Relaxed crystal structures

FeHPO4·H2O (P21), relaxed in r2SCAN+U:
{"group": "P2_1", "cell": {"a": 5.734, "b": 4.799, "c": 8.26, "beta": 110.58}, "sites": [["Fe", "2a", 0.7375, 0, 0.9671], ["P", "2a", 0.8505, 0.4389, 0.2145], ["O", "2a", 0.0126, 0.285, 0.1277], ["O", "2a", 0.5932, 0.2965, 0.1433], ["O", "2a", 0.8464, 0.7497, 0.1915], ["O", "2a", 0.9657, 0.3955, 0.4179], ["O", "2a", 0.6328, 0.3008, 0.7596], ["H", "2a", 0.9827, 0.2037, 0.4629], ["H", "2a", 0.779, 0.3956, 0.7539], ["H", "2a", 0.5186, 0.4452, 0.7677]]}

FeHPO4 (P21), relaxed in r2SCAN+U:
{"group": "P2_1", "cell": {"a": 5.94, "b": 4.808, "c": 4.986, "beta": 90.48}, "sites": [["Fe", "2a", 0.7332, 0, 0.9387], ["P", "2a", 0.7637, 0.4485, 0.31], ["O", "2a", 0.9729, 0.3159, 0.1771], ["O", "2a", 0.5602, 0.3022, 0.1816], ["O", "2a", 0.7562, 0.7592, 0.2912], ["O", "2a", 0.7713, 0.3602, 0.6209], ["H", "2a", 0.8847, 0.4785, 0.7092]]}

FeHPO4 (P21), relaxed in r2SCAN+U:
{"group": "P2_1", "cell": {"a": 5.915, "b": 4.861, "c": 5.162, "beta": 92.87}, "sites": [["Fe", "2a", 0.758, 0, 0.9441], ["P", "2a", 0.751, 0.4528, 0.3038], ["O", "2a", 0.9335, 0.3131, 0.1421], ["O", "2a", 0.5226, 0.3415, 0.2062], ["O", "2a", 0.7749, 0.7636, 0.2928], ["O", "2a", 0.7962, 0.3493, 0.5937], ["H", "2a", 0.9641, 0.3456, 0.6361]]}

FeHPO3 (P21), relaxed in r2SCAN+U:
{"group": "P2_1", "cell": {"a": 5.578, "b": 5.09, "c": 5.668, "beta": 92.61}, "sites": [["Fe", "2a", 0.7774, 0, 0.993], ["P", "2a", 0.7339, 0.4758, 0.2937], ["O", "2a", 0.9194, 0.3277, 0.142], ["O", "2a", 0.4864, 0.3735, 0.2114], ["O", "2a", 0.7693, 0.7686, 0.2836], ["H", "2a", 0.7759, 0.3933, 0.5268]]}

FeHPO3 (Pmn21), relaxed in r2SCAN+U:
{"group": "Pmn2_1", "cell": {"a": 5.702, "b": 5.37, "c": 4.901}, "sites": [["Fe", "2a", 0, 0.9891, 0], ["P", "2a", 0, 0.2991, 0.4608], ["O", "4b", 0.2127, 0.1642, 0.3312], ["O", "2a", 0, 0.3064, 0.7676], ["H", "2a", 0, 0.5443, 0.3644]]}
